Relaxed surfaces of Ca3RuO6 (R-3)

Miller indices refer to the conventional cell with roughly a = 9.3 Å, c = 10.8 Å. A slab's termination, or an adsorbate's site, needn't be the most stable one. Unless it was free, the lattice is the bulk crystal's, which may come from another functional.

A (21-31) slab (18 Ca, 36 O and 6 Ru atoms, net moment 12 μB), relaxed in RPBE with the first 23 atoms held:
60
Lattice="6.6161 0 0 -0.6028 14.6007 0 0 0 24.1543" pbc="T T F"
O 0.19 0.932 10.527
O 3.113 13.49 10.504
O 4.557 2.493 10.657
O 4.762 7.394 11.073
O 2.438 9.007 11.205
Ca -0.034 8.862 11.299
O 5.556 11.005 11.303
Ca 3.212 11.21 11.47
Ca 0.946 13.857 11.457
Ru 2.906 7.16 11.637
Ca 4.867 0.463 11.817
Ca 2.601 3.109 11.804
O 0.257 3.314 11.971
Ca 5.846 5.457 11.974
O 3.374 5.313 12.068
O 1.051 6.926 12.201
O 1.255 11.826 12.617
O 5.623 13.387 12.747
O 2.7 0.829 12.77
Ru 6.013 11.512 13.134
O 3.314 7.593 13.497
O -0.212 9.636 13.52
O 4.155 11.197 13.651
O 2.232 14.453 7.697
O 3.48 4.704 7.753
O 4.649 13.318 8.228
O 6.048 2.276 8.293
Ca 0.406 0.19 8.36
Ca 3.792 2.655 8.417
Ca 1.515 5.045 8.635
O 3.059 11.252 8.642
Ru 2.826 13.097 8.736
Ca 4.565 6.186 8.942
Ca 2.129 9.004 8.926
O 0.028 9.267 8.96
Ca 5.831 11.318 9.027
O 0.885 12.867 9.257
O 1.744 3.016 9.625
O 2.488 6.836 9.609
O 6.108 4.746 9.735
Ru 6.442 2.801 10.114
O 4.94 1.441 14.119
Ca 0.12 2.885 14.298
O 2.585 3.022 14.333
Ca 3.156 5.315 14.441
O 5.481 4.86 14.53
Ru 2.997 1.141 14.556
Ca 1.33 8.245 14.566
Ca 4.506 9.126 14.871
Ca 2.148 11.827 14.878
O -0.184 12.042 14.921
Ca 5.378 14.084 14.961
O 1.212 0.908 15.15
O 1.053 5.908 15.172
O 2.978 14.135 15.328
O 2.547 9.814 15.571
Ru 5.999 5.971 16.023
O 6.188 7.797 16.013
O 4.216 6.282 16.198
O 6.364 5.154 17.465

A (21-31) slab (18 Ca, 36 O and 6 Ru atoms, net moment 12 μB), relaxed in RPBE with the first 38 atoms held:
60
Lattice="6.6161 0 0 -0.6028 14.6007 0 0 0 24.1543" pbc="T T F"
O 2.232 14.453 6.447
O 3.48 4.704 6.503
O 6.048 2.276 7.043
O 4.649 13.318 6.978
Ca 0.406 0.19 7.11
Ca 3.792 2.655 7.167
Ca 1.515 5.045 7.385
O 3.059 11.252 7.392
Ru 2.826 13.097 7.486
Ca 4.565 6.186 7.692
Ca 2.129 9.004 7.676
O 0.028 9.267 7.71
Ca 5.831 11.318 7.777
O 0.885 12.867 8.007
O 1.744 3.016 8.375
O 2.488 6.836 8.359
O 6.108 4.746 8.485
Ru 6.442 2.801 8.864
O 0.19 0.932 9.277
O 3.113 13.49 9.254
O 4.557 2.493 9.407
O 4.762 7.394 9.823
Ca -0.034 8.862 10.049
O 2.438 9.007 9.955
O 5.556 11.005 10.053
Ca 3.212 11.21 10.22
Ca 0.946 13.857 10.207
Ru 2.906 7.16 10.387
Ca 4.867 0.463 10.567
Ca 2.601 3.109 10.554
O 0.257 3.314 10.721
Ca 5.846 5.457 10.724
O 3.374 5.313 10.818
O 1.051 6.926 10.951
O 1.255 11.826 11.367
O 2.7 0.829 11.52
O 5.623 13.387 11.497
Ru 6.013 11.512 11.884
O 3.385 7.594 12.222
O -0.236 9.653 12.258
O 4.137 11.332 12.362
O 4.928 1.406 12.793
Ca 0.019 2.876 13.026
Ca 3.193 5.379 13.21
Ru 2.978 1.158 13.288
O 5.485 4.877 13.286
Ca 1.36 8.259 13.26
O 2.698 2.975 13.379
Ca 4.526 9.133 13.646
Ca 2.123 11.811 13.626
O -0.185 12.036 13.69
Ca 5.384 14.067 13.691
O 1.149 0.907 13.776
O 1.077 5.914 13.892
O 2.562 9.823 14.267
O 2.954 14.336 14.265
Ru 6.032 6.013 14.762
O 6.267 7.835 14.752
O 4.254 6.4 14.908
O 6.37 5.207 16.214

A (21-31) slab with O added as an adsorbate (18 Ca, 37 O and 6 Ru atoms, net moment 12 μB), relaxed in RPBE with the first 38 atoms held:
61
Lattice="6.6161 0 0 -0.6028 14.6007 0 0 0 24.1543" pbc="T T F"
O 2.232 14.453 6.447
O 3.48 4.704 6.503
O 6.048 2.276 7.043
O 4.649 13.318 6.978
Ca 0.406 0.19 7.11
Ca 3.792 2.655 7.167
Ca 1.515 5.045 7.385
O 3.059 11.252 7.392
Ru 2.826 13.097 7.486
Ca 4.565 6.186 7.692
Ca 2.129 9.004 7.676
O 0.028 9.267 7.71
Ca 5.831 11.318 7.777
O 0.885 12.867 8.007
O 1.744 3.016 8.375
O 2.488 6.836 8.359
O 6.108 4.746 8.485
Ru 6.442 2.801 8.864
O 0.19 0.932 9.277
O 3.113 13.49 9.254
O 4.557 2.493 9.407
O 4.762 7.394 9.823
Ca -0.034 8.862 10.049
O 2.438 9.007 9.955
O 5.556 11.005 10.053
Ca 3.212 11.21 10.22
Ca 0.946 13.857 10.207
Ru 2.906 7.16 10.387
Ca 4.867 0.463 10.567
Ca 2.601 3.109 10.554
O 0.257 3.314 10.721
Ca 5.846 5.457 10.724
O 3.374 5.313 10.818
O 1.051 6.926 10.951
O 1.255 11.826 11.367
O 2.7 0.829 11.52
O 5.623 13.387 11.497
Ru 6.013 11.512 11.884
O 3.381 7.607 12.262
O -0.227 9.618 12.265
O 4.126 11.253 12.401
O 4.92 1.406 12.81
Ca 0.036 2.86 13.022
Ca 1.304 8.112 13.083
Ca 3.214 5.367 13.222
Ru 2.974 1.153 13.285
O 5.482 4.849 13.316
O 2.679 2.968 13.381
Ca 4.594 9.119 13.638
Ca 2.112 11.976 13.599
O -0.158 12.046 13.687
Ca 5.373 14.051 13.704
O 1.145 0.887 13.777
O 1.087 5.87 13.872
O 2.938 14.292 14.231
O 2.373 9.785 14.425
O -0.306 7.817 14.692
Ru 6.049 5.993 14.766
O 4.279 6.413 14.924
O 3.326 10.549 15.081
O 6.399 5.216 16.229

A (21-31) slab with O added as an adsorbate (18 Ca, 37 O and 6 Ru atoms, net moment 10 μB), relaxed in RPBE with the first 38 atoms held:
61
Lattice="6.6161 0 0 -0.6028 14.6007 0 0 0 24.1543" pbc="T T F"
O 2.232 14.453 6.447
O 3.48 4.704 6.503
O 6.048 2.276 7.043
O 4.649 13.318 6.978
Ca 0.406 0.19 7.11
Ca 3.792 2.655 7.167
Ca 1.515 5.045 7.385
O 3.059 11.252 7.392
Ru 2.826 13.097 7.486
Ca 4.565 6.186 7.692
Ca 2.129 9.004 7.676
O 0.028 9.267 7.71
Ca 5.831 11.318 7.777
O 0.885 12.867 8.007
O 1.744 3.016 8.375
O 2.488 6.836 8.359
O 6.108 4.746 8.485
Ru 6.442 2.801 8.864
O 0.19 0.932 9.277
O 3.113 13.49 9.254
O 4.557 2.493 9.407
O 4.762 7.394 9.823
Ca -0.034 8.862 10.049
O 2.438 9.007 9.955
O 5.556 11.005 10.053
Ca 3.212 11.21 10.22
Ca 0.946 13.857 10.207
Ru 2.906 7.16 10.387
Ca 4.867 0.463 10.567
Ca 2.601 3.109 10.554
O 0.257 3.314 10.721
Ca 5.846 5.457 10.724
O 3.374 5.313 10.818
O 1.051 6.926 10.951
O 1.255 11.826 11.367
O 2.7 0.829 11.52
O 5.623 13.387 11.497
Ru 6.013 11.512 11.884
O 3.376 7.602 12.196
O -0.205 9.652 12.25
O 4.148 11.254 12.326
O 5.011 1.371 12.691
O 2.434 3.06 12.869
Ca 0.11 2.851 13.009
Ca 3.146 5.221 13.196
O 5.497 4.881 13.255
Ca 1.358 8.228 13.286
Ru 3.02 1.188 13.424
Ca 4.531 9.133 13.613
Ca 2.118 11.814 13.587
O -0.223 12.012 13.673
Ca 5.318 14.092 13.657
O 2.919 14.01 13.808
O 1.242 0.85 13.854
O 1.066 5.934 13.929
O 2.571 9.799 14.273
Ru 5.998 5.999 14.742
O 6.204 7.826 14.734
O 3.677 1.926 14.828
O 4.218 6.33 14.888
O 6.335 5.19 16.193

A (21-31) slab with CO added as an adsorbate (1 C, 18 Ca, 37 O and 6 Ru atoms, net moment 12 μB), relaxed in RPBE with the first 39 atoms held:
62
Lattice="6.6161 0 0 -0.6028 14.6007 0 0 0 24.1543" pbc="T T F"
O 6.364 5.154 5.44
O 4.216 6.282 6.706
Ru 5.999 5.971 6.881
O 6.188 7.797 6.891
O 2.547 9.814 7.334
O 2.978 14.135 7.576
O 1.053 5.908 7.733
O 1.212 0.908 7.754
Ca 5.378 14.084 7.943
Ca 4.506 9.126 8.033
Ca 2.148 11.827 8.026
O -0.184 12.042 7.983
Ru 2.997 1.141 8.348
Ca 1.33 8.245 8.338
O 5.481 4.86 8.375
Ca 3.156 5.315 8.463
Ca 0.12 2.885 8.607
O 2.585 3.022 8.571
O 4.94 1.441 8.785
O 4.155 11.197 9.254
O 3.314 7.593 9.407
O -0.212 9.636 9.384
Ru 6.013 11.512 9.771
O 2.7 0.829 10.134
O 5.623 13.387 10.157
O 1.255 11.826 10.287
O 1.051 6.926 10.703
O 3.374 5.313 10.836
O 0.257 3.314 10.933
Ca 5.846 5.457 10.93
Ca 4.867 0.463 11.088
Ca 2.601 3.109 11.101
Ru 2.906 7.16 11.267
Ca 3.212 11.21 11.434
Ca 0.946 13.857 11.447
Ca -0.034 8.862 11.605
O 5.556 11.005 11.602
O 2.438 9.007 11.699
O 4.762 7.394 11.832
O 4.542 2.446 12.275
O 3.102 13.496 12.296
O 0.182 0.853 12.384
Ru 6.42 2.768 12.789
O 6.06 4.688 13.143
O 1.686 3.012 13.242
O 2.48 6.802 13.243
O 0.87 12.833 13.754
O 3.234 11.23 13.866
Ca 5.612 11.52 13.886
Ca 2.597 9.002 13.963
Ca 4.507 6.052 14.077
Ru 2.801 13.189 14.121
Ca 1.425 5.068 14.287
O 0.151 9.277 14.273
Ca 3.697 2.494 14.502
Ca 0.448 0.231 14.57
O 6.028 2.289 14.596
C 6.03 8.277 14.69
O 4.589 13.396 14.756
O 2.834 0.215 14.886
O 4.796 8.448 14.971
O 3.343 4.568 15.166

A (21-31) slab with CO added as an adsorbate (1 C, 18 Ca, 37 O and 6 Ru atoms, net moment 14 μB), relaxed in RPBE with the first 38 atoms held:
62
Lattice="6.6161 0 0 -0.6028 14.6007 0 0 0 24.1543" pbc="T T F"
O 2.232 14.453 6.447
O 3.48 4.704 6.503
O 6.048 2.276 7.043
O 4.649 13.318 6.978
Ca 0.406 0.19 7.11
Ca 3.792 2.655 7.167
Ca 1.515 5.045 7.385
O 3.059 11.252 7.392
Ru 2.826 13.097 7.486
Ca 4.565 6.186 7.692
Ca 2.129 9.004 7.676
O 0.028 9.267 7.71
Ca 5.831 11.318 7.777
O 0.885 12.867 8.007
O 1.744 3.016 8.375
O 2.488 6.836 8.359
O 6.108 4.746 8.485
Ru 6.442 2.801 8.864
O 0.19 0.932 9.277
O 3.113 13.49 9.254
O 4.557 2.493 9.407
O 4.762 7.394 9.823
Ca -0.034 8.862 10.049
O 2.438 9.007 9.955
O 5.556 11.005 10.053
Ca 3.212 11.21 10.22
Ca 0.946 13.857 10.207
Ru 2.906 7.16 10.387
Ca 4.867 0.463 10.567
Ca 2.601 3.109 10.554
O 0.257 3.314 10.721
Ca 5.846 5.457 10.724
O 3.374 5.313 10.818
O 1.051 6.926 10.951
O 1.255 11.826 11.367
O 2.7 0.829 11.52
O 5.623 13.387 11.497
Ru 6.013 11.512 11.884
O -0.267 9.606 12.232
O 3.383 7.588 12.281
O 4.12 11.215 12.423
O 4.967 1.438 12.847
Ca 0.191 2.755 12.982
O 2.607 3.085 13.056
Ca 1.316 8.183 13.053
O 5.648 4.808 13.163
Ca 3.313 5.376 13.171
Ru 3.039 1.166 13.307
O -0.196 12.048 13.638
Ca 4.628 9.237 13.731
Ca 2.144 12.01 13.699
Ca 5.383 14.081 13.734
O 1.259 0.886 13.903
O 3.029 14.133 14.061
O 1.25 6.103 14.233
O 2.427 9.688 14.417
Ru 6.21 5.613 14.765
O 4.879 6.805 14.773
O 0.324 9.13 15.066
C 1.314 9.956 15.203
O 1.341 11.025 15.862
O 6.168 4.399 15.982

A (21-31) slab (18 Ca, 36 O and 6 Ru atoms, net moment 12 μB), relaxed in RPBE with the first 39 atoms held:
60
Lattice="6.6161 0 0 -0.6028 14.6007 0 0 0 24.1543" pbc="T T F"
O 6.364 5.154 5.44
O 4.216 6.282 6.706
Ru 5.999 5.971 6.881
O 6.188 7.797 6.891
O 2.547 9.814 7.334
O 2.978 14.135 7.576
O 1.053 5.908 7.733
O 1.212 0.908 7.754
Ca 5.378 14.084 7.943
Ca 4.506 9.126 8.033
Ca 2.148 11.827 8.026
O -0.184 12.042 7.983
Ru 2.997 1.141 8.348
Ca 1.33 8.245 8.338
O 5.481 4.86 8.375
Ca 3.156 5.315 8.463
Ca 0.12 2.885 8.607
O 2.585 3.022 8.571
O 4.94 1.441 8.785
O 4.155 11.197 9.254
O 3.314 7.593 9.407
O -0.212 9.636 9.384
Ru 6.013 11.512 9.771
O 2.7 0.829 10.134
O 5.623 13.387 10.157
O 1.255 11.826 10.287
O 1.051 6.926 10.703
O 3.374 5.313 10.836
O 0.257 3.314 10.933
Ca 5.846 5.457 10.93
Ca 4.867 0.463 11.088
Ca 2.601 3.109 11.101
Ru 2.906 7.16 11.267
Ca 3.212 11.21 11.434
Ca 0.946 13.857 11.447
Ca -0.034 8.862 11.605
O 5.556 11.005 11.602
O 2.438 9.007 11.699
O 4.762 7.394 11.832
O 4.552 2.437 12.301
O 0.198 0.842 12.376
O 3.153 13.503 12.355
Ru 6.449 2.75 12.792
O 6.11 4.704 13.167
O 1.747 2.968 13.269
O 2.489 6.819 13.295
O 0.932 12.841 13.637
O 0.05 9.269 13.94
Ca 5.844 11.312 13.87
Ca 4.558 6.134 13.957
Ca 2.149 8.997 13.972
Ru 2.868 13.101 14.125
O 3.113 11.251 14.205
Ca 1.517 5.008 14.254
Ca 0.446 0.165 14.542
Ca 3.8 2.594 14.511
O 6.072 2.239 14.616
O 4.684 13.311 14.663
O 3.475 4.656 15.145
O 2.277 14.468 15.16

A (21-31) slab with N added as an adsorbate (18 Ca, 1 N, 36 O and 6 Ru atoms, net moment 9 μB), relaxed in RPBE with the first 38 atoms held:
61
Lattice="6.6161 0 0 -0.6028 14.6007 0 0 0 24.1543" pbc="T T F"
O 2.232 14.453 6.447
O 3.48 4.704 6.503
O 6.048 2.276 7.043
O 4.649 13.318 6.978
Ca 0.406 0.19 7.11
Ca 3.792 2.655 7.167
Ca 1.515 5.045 7.385
O 3.059 11.252 7.392
Ru 2.826 13.097 7.486
Ca 4.565 6.186 7.692
Ca 2.129 9.004 7.676
O 0.028 9.267 7.71
Ca 5.831 11.318 7.777
O 0.885 12.867 8.007
O 1.744 3.016 8.375
O 2.488 6.836 8.359
O 6.108 4.746 8.485
Ru 6.442 2.801 8.864
O 0.19 0.932 9.277
O 3.113 13.49 9.254
O 4.557 2.493 9.407
O 4.762 7.394 9.823
Ca -0.034 8.862 10.049
O 2.438 9.007 9.955
O 5.556 11.005 10.053
Ca 3.212 11.21 10.22
Ca 0.946 13.857 10.207
Ru 2.906 7.16 10.387
Ca 4.867 0.463 10.567
Ca 2.601 3.109 10.554
O 0.257 3.314 10.721
Ca 5.846 5.457 10.724
O 3.374 5.313 10.818
O 1.051 6.926 10.951
O 1.255 11.826 11.367
O 2.7 0.829 11.52
O 5.623 13.387 11.497
Ru 6.013 11.512 11.884
O 3.358 7.596 12.23
O -0.229 9.65 12.263
O 4.151 11.295 12.364
O 5.035 1.279 12.818
Ca -0.101 2.989 12.945
Ca 3.076 5.435 13.186
Ru 3.207 0.93 13.345
O 2.298 3.017 13.311
O 5.321 4.861 13.278
Ca 1.316 8.25 13.289
Ca 4.508 9.13 13.628
Ca 2.147 11.741 13.61
O -0.149 12.031 13.707
Ca 5.456 13.975 13.722
O 0.932 5.876 13.822
O 1.174 1.209 14.14
O 3.098 13.969 14.148
O 2.553 9.759 14.3
N 2.182 2.144 14.461
Ru 5.921 5.993 14.757
O 6.194 7.805 14.766
O 4.149 6.387 14.925
O 6.286 5.177 16.195

A (21-31) slab with N added as an adsorbate (18 Ca, 1 N, 36 O and 6 Ru atoms, net moment 11 μB), relaxed in RPBE with the first 38 atoms held:
61
Lattice="6.6161 0 0 -0.6028 14.6007 0 0 0 24.1543" pbc="T T F"
O 2.232 14.453 6.447
O 3.48 4.704 6.503
O 6.048 2.276 7.043
O 4.649 13.318 6.978
Ca 0.406 0.19 7.11
Ca 3.792 2.655 7.167
Ca 1.515 5.045 7.385
O 3.059 11.252 7.392
Ru 2.826 13.097 7.486
Ca 4.565 6.186 7.692
Ca 2.129 9.004 7.676
O 0.028 9.267 7.71
Ca 5.831 11.318 7.777
O 0.885 12.867 8.007
O 1.744 3.016 8.375
O 2.488 6.836 8.359
O 6.108 4.746 8.485
Ru 6.442 2.801 8.864
O 0.19 0.932 9.277
O 3.113 13.49 9.254
O 4.557 2.493 9.407
O 4.762 7.394 9.823
Ca -0.034 8.862 10.049
O 2.438 9.007 9.955
O 5.556 11.005 10.053
Ca 3.212 11.21 10.22
Ca 0.946 13.857 10.207
Ru 2.906 7.16 10.387
Ca 4.867 0.463 10.567
Ca 2.601 3.109 10.554
O 0.257 3.314 10.721
Ca 5.846 5.457 10.724
O 3.374 5.313 10.818
O 1.051 6.926 10.951
O 1.255 11.826 11.367
O 2.7 0.829 11.52
O 5.623 13.387 11.497
Ru 6.013 11.512 11.884
O 3.376 7.604 12.208
O -0.204 9.648 12.264
O 4.162 11.286 12.356
O 2.484 3.106 12.874
Ca 0.333 3.279 13.145
Ca 3.136 5.354 13.154
O 5.179 1.654 13.308
O 5.386 4.943 13.256
Ca 1.371 8.232 13.269
Ru 2.862 1.152 13.38
Ca 4.554 9.104 13.646
Ca 2.132 11.776 13.573
O -0.169 11.999 13.727
Ca 5.379 13.873 13.741
O 2.972 13.991 13.689
O 1.004 5.771 13.906
O 1.204 0.992 14.059
N 4.32 1.864 14.262
O 2.595 9.769 14.277
Ru 5.941 6.015 14.766
O -0.316 7.806 14.778
O 4.184 6.483 14.863
O 6.207 5.171 16.214

A (21-31) slab with N added as an adsorbate (18 Ca, 1 N, 36 O and 6 Ru atoms, net moment 11 μB), relaxed in RPBE with the first 39 atoms held:
61
Lattice="6.6161 0 0 -0.6028 14.6007 0 0 0 24.1543" pbc="T T F"
O 6.364 5.154 5.44
O 4.216 6.282 6.706
Ru 5.999 5.971 6.881
O 6.188 7.797 6.891
O 2.547 9.814 7.334
O 2.978 14.135 7.576
O 1.053 5.908 7.733
O 1.212 0.908 7.754
Ca 5.378 14.084 7.943
Ca 4.506 9.126 8.033
Ca 2.148 11.827 8.026
O -0.184 12.042 7.983
Ru 2.997 1.141 8.348
Ca 1.33 8.245 8.338
O 5.481 4.86 8.375
Ca 3.156 5.315 8.463
Ca 0.12 2.885 8.607
O 2.585 3.022 8.571
O 4.94 1.441 8.785
O 4.155 11.197 9.254
O 3.314 7.593 9.407
O -0.212 9.636 9.384
Ru 6.013 11.512 9.771
O 2.7 0.829 10.134
O 5.623 13.387 10.157
O 1.255 11.826 10.287
O 1.051 6.926 10.703
O 3.374 5.313 10.836
O 0.257 3.314 10.933
Ca 5.846 5.457 10.93
Ca 4.867 0.463 11.088
Ca 2.601 3.109 11.101
Ru 2.906 7.16 11.267
Ca 3.212 11.21 11.434
Ca 0.946 13.857 11.447
Ca -0.034 8.862 11.605
O 5.556 11.005 11.602
O 2.438 9.007 11.699
O 4.762 7.394 11.832
O 4.534 2.457 12.257
O 0.17 0.819 12.411
O 2.983 13.392 12.514
Ru 6.41 2.786 12.771
O 6.091 4.725 13.134
O 1.689 2.993 13.261
O 2.488 6.807 13.279
O 0.056 9.201 13.944
Ca 5.528 11.03 13.895
O 3.265 11.1 13.878
Ca 4.525 6.093 13.967
Ca 2.182 9.008 13.958
Ca 1.48 5.025 14.264
Ru 3.129 13.107 14.429
Ca 3.697 2.517 14.453
Ca 0.439 0.427 14.604
O 5.987 2.327 14.625
O 5.029 13.207 14.613
O 2.742 0.129 14.654
O 3.423 4.617 15.128
N 2.76 12.453 16.045
O 2.317 11.707 16.858

A (21-31) slab with N added as an adsorbate (18 Ca, 1 N, 36 O and 6 Ru atoms, net moment 14.8 μB), relaxed in RPBE with the first 38 atoms held:
61
Lattice="6.6161 0 0 -0.6028 14.6007 0 0 0 24.1543" pbc="T T F"
O 2.232 14.453 6.447
O 3.48 4.704 6.503
O 6.048 2.276 7.043
O 4.649 13.318 6.978
Ca 0.406 0.19 7.11
Ca 3.792 2.655 7.167
Ca 1.515 5.045 7.385
O 3.059 11.252 7.392
Ru 2.826 13.097 7.486
Ca 4.565 6.186 7.692
Ca 2.129 9.004 7.676
O 0.028 9.267 7.71
Ca 5.831 11.318 7.777
O 0.885 12.867 8.007
O 1.744 3.016 8.375
O 2.488 6.836 8.359
O 6.108 4.746 8.485
Ru 6.442 2.801 8.864
O 0.19 0.932 9.277
O 3.113 13.49 9.254
O 4.557 2.493 9.407
O 4.762 7.394 9.823
Ca -0.034 8.862 10.049
O 2.438 9.007 9.955
O 5.556 11.005 10.053
Ca 3.212 11.21 10.22
Ca 0.946 13.857 10.207
Ru 2.906 7.16 10.387
Ca 4.867 0.463 10.567
Ca 2.601 3.109 10.554
O 0.257 3.314 10.721
Ca 5.846 5.457 10.724
O 3.374 5.313 10.818
O 1.051 6.926 10.951
O 1.255 11.826 11.367
O 2.7 0.829 11.52
O 5.623 13.387 11.497
Ru 6.013 11.512 11.884
O 3.324 7.549 12.344
O -0.21 9.586 12.273
O 4.076 11.199 12.383
O 4.963 1.446 12.882
Ca 0.198 2.754 12.982
O 2.578 3.081 13.017
Ca 3.288 5.254 13.115
Ca 1.234 8.078 13.105
Ru 3.032 1.143 13.316
Ca 4.501 9.186 13.389
O 5.637 4.869 13.45
Ca 2.12 12.009 13.526
O -0.182 12.011 13.703
Ca 5.384 14.059 13.723
O 1.247 0.897 13.935
O 3.013 14.078 14.039
O 1.47 5.97 14.359
O 5.809 7.524 14.51
O 2.409 9.77 14.524
Ru 6.348 5.834 14.882
N 2.179 9.961 15.885
O 6.002 5.181 16.416
O 1.891 8.957 16.482

A (11-20) slab (18 Ca, 36 O and 6 Ru atoms, net moment 12 μB), relaxed in r2SCAN with the first 23 atoms held:
60
Lattice="6.4905 0 0 -0.4307 9.0151 0 0 0 28.9638" pbc="T T F"
O 2.406 8.023 12.124
O 5.829 3.452 12.175
Ca 3.527 3.707 12.267
O 2.773 1.584 12.737
O 5.883 6.127 12.758
Ca 0.364 1.47 12.858
O 5.068 0.042 13.107
O 1.614 4.634 13.137
Ru 3.245 0 13.72
Ru -0.215 4.508 13.72
O 4.446 4.381 14.304
O 0.992 8.974 14.333
Ca 5.695 7.545 14.582
O 0.177 2.888 14.682
O 3.287 7.431 14.704
Ca 2.533 5.308 15.173
O 3.654 0.992 15.317
O 0.231 5.563 15.265
Ca 4.766 2.874 16.035
Ca 1.509 1.633 16.07
O 2.621 3.516 16.789
O 5.613 7.959 16.84
Ca 3.312 8.215 16.932
O 5.672 7.835 7.454
Ca 3.473 7.88 7.761
O 2.616 5.705 7.855
O 6.065 1.448 8.122
Ca 0.262 6.007 8.23
O 1.475 8.816 8.462
O 4.954 4.755 8.664
Ru -0.311 8.984 8.904
Ru 3.182 4.685 9.269
O 4.248 8.778 9.58
O 1.283 4.532 9.732
O 3.489 2.971 9.842
Ca 6.046 3.028 9.865
O -0.062 7.363 10.006
Ca 2.788 0.746 10.492
O 0.539 1.042 10.524
O 3.444 5.635 10.759
Ca 4.636 7.518 11.42
Ca 1.233 6.191 11.484
O 6.127 1.656 17.413
O 2.533 6.058 17.438
Ca 0.123 5.93 17.529
O 4.902 4.455 17.727
O 1.837 0.147 17.831
Ru 0 0.025 18.374
Ru 3.075 4.447 18.405
O 4.206 8.957 18.913
O 1.21 4.447 19.126
Ca 5.907 3.001 19.206
O 3.504 2.936 19.381
O -0.046 7.367 19.359
O 3.636 5.588 19.815
Ca 2.658 0.805 19.886
O 0.363 1.038 19.933
Ca 1.609 6.341 20.42
Ca 4.551 7.524 20.575
O 2.587 8.087 21.214

A (31-42) slab (30 Ca, 60 O and 10 Ru atoms, net moment 20 μB), relaxed in r2SCAN:
100
Lattice="6.4905 0 0 -0.8613 20.3012 0 0 0 24.8386" pbc="T T F"
O 0.311 2.003 6.873
O 4.241 12.19 7.588
Ca 5.01 5.916 7.947
O 0.912 11.444 7.938
O -0.249 7.91 7.991
Ca 1.988 8.033 7.999
Ca -0.283 13.664 8.122
O 2.058 13.726 8.102
O 2.49 18.003 8.224
Ru 6.003 1.893 8.348
O 5.482 3.695 8.342
Ca 5.429 10.029 8.268
O 2.797 5.938 8.374
O 3.114 9.993 8.393
Ru 2.63 11.938 8.369
O 5.209 15.677 8.37
O 4.3 1.348 8.523
O 0.031 0.12 8.648
Ca 2.917 15.821 8.6
Ca 0.517 18.594 9.104
Ca 3.727 19.455 9.544
O 0.978 16.318 9.805
Ca 2.596 1.889 10.008
O 0.335 2.272 9.974
O 4.732 6.224 10.103
O 2.822 12.069 10.149
O 2.271 7.75 10.186
Ru 5.627 15.961 10.208
O 5.184 17.838 10.177
Ru 2.816 5.845 10.309
Ca -0.04 7.627 10.344
O -0.502 13.978 10.304
O 3.29 3.98 10.493
O 5.432 9.69 10.492
O 1.675 19.881 10.524
Ca 5.666 4.212 10.609
O 3.791 15.538 10.688
O 1.005 5.523 10.759
Ca 3.111 9.727 10.788
Ca 0.805 12.471 11.363
Ca 4.131 13.529 11.674
O 4.859 0.045 11.782
Ca 1.913 16.077 11.944
O 1.193 10.315 11.972
O -0.424 16.203 12.113
O 3.136 5.962 12.241
O 2.505 1.604 12.265
O 5.378 11.749 12.292
Ca 0.135 1.402 12.38
Ru 5.844 9.866 12.419
Ru 2.169 20.017 12.419
O -0.18 7.983 12.547
Ca 5.064 18.33 12.458
O 2.063 13.77 12.597
O 2.693 18.128 12.573
O 5.623 3.53 12.726
Ca 3.285 3.655 12.895
O 4.005 9.417 12.867
O 0.339 19.687 13.056
Ca 1.067 6.203 13.165
Ca 4.393 7.261 13.476
Ca 2.087 10.005 14.051
O 4.194 14.209 14.079
O 1.408 4.194 14.15
Ca -0.467 15.52 14.23
O -0.234 10.042 14.346
O 1.909 15.752 14.346
O 2.662 20.152 14.315
O 5.7 5.754 14.534
Ca 5.239 12.106 14.495
Ru 2.382 13.888 14.529
Ru 6.062 3.771 14.631
O 0.015 1.894 14.661
O 2.377 7.663 14.69
O 2.928 11.982 14.653
O 0.466 13.508 14.736
Ca 2.603 17.843 14.831
O 4.864 17.46 14.864
O 4.221 3.414 15.034
Ca 1.472 0.277 15.295
Ca 4.681 1.138 15.734
Ca 2.281 3.912 16.238
O 5.168 19.612 16.191
O 0.898 18.384 16.316
O 2.084 9.739 16.446
O -0.01 4.055 16.469
Ru 2.569 7.794 16.47
O 2.401 13.795 16.465
O -0.284 16.037 16.496
Ru 5.686 17.839 16.49
O 2.709 1.729 16.615
Ca -0.23 9.703 16.57
O 3.14 6.006 16.737
Ca 5.481 6.068 16.717
Ca 3.211 11.699 16.839
O 5.448 11.822 16.847
O 4.287 8.289 16.9
Ca 0.189 13.816 16.891
O 0.958 7.542 17.251
O 4.888 17.73 17.966
